Orthorhombic BaPtGaSn2 from first principles

This crystal was modelled from BaPtInSn2 (Imm2; itself a constructed crystal) by replacing In by Ga.

How was it computed?
r2SCAN: meta-GGA DFT, gave the structure
PBEsol: plane-wave DFT, relaxed for itself
MACE-MPA-0: machine-learned potential, relaxed for itself

Computing times, on virtual CPUs of a shared AMD EPYC server
Method | k-points | One run
r2SCAN | 9×9×9 | 2.1 min on 1 CPU
PBEsol | 9×9×9 | 84 s on 1 CPU
r2SCAN+SOC | 9×9×9 | 2.9 min on 2 CPUs
HSE06 | 7×7×7 | 59 s on 6 CPUs
MACE-MPA-0 | n/a | under 1 s on 1 CPU
One run is the wall time to compute the 5-atom cell from scratch, at fixed geometry with those k-points, plus any analysis of its bands, orbitals and charges, which differs between methods.

The density of states is a broadened average over interpolated bands, and can be 20% or more from the value at the Fermi level itself.

Where are the atoms?
The crystal is orthorhombic (Imm2). Its primitive cell in JSON:
{"lattice_angstrom": [[-4.8744, 0.0, 0.0], [0.0, -4.6876, 0.0], [2.4372, 2.3438, 5.5821]], "species": ["Ga", "Sn", "Sn", "Ba", "Pt"], "fractional": [[0.7413, 0.2413, 0.4826], [0.4104, 0.4104, 0.8208], [0.2473, 0.7473, 0.4947], [0.9975, 0.9975, 0.9951], [0.6496, 0.6496, 0.2993]]}

What is known of its stability?
At 0 K, r2SCAN finds no imaginary vibration at the zone centre.

What does the calculation predict?
Property | r2SCAN | PBEsol | MACE-MPA-0
Formation energy (eV/atom) | −0.724 | −0.709 | −0.667
Volume per atom (Å³) | 25.51 | 24.82 | 26.14
Bulk modulus (GPa) | n/a | 70 | 54
Density of states at E_F (states/eV per atom) | 0.36 | 0.38 | n/a
Shear modulus (GPa) | n/a | 27 | 23
Debye temperature from elasticity (K) | n/a | 202 | 189
Highest phonon at Γ (cm⁻¹) | 182 | 192 | 161

It has no band gap in r2SCAN. It has none in HSE06 either.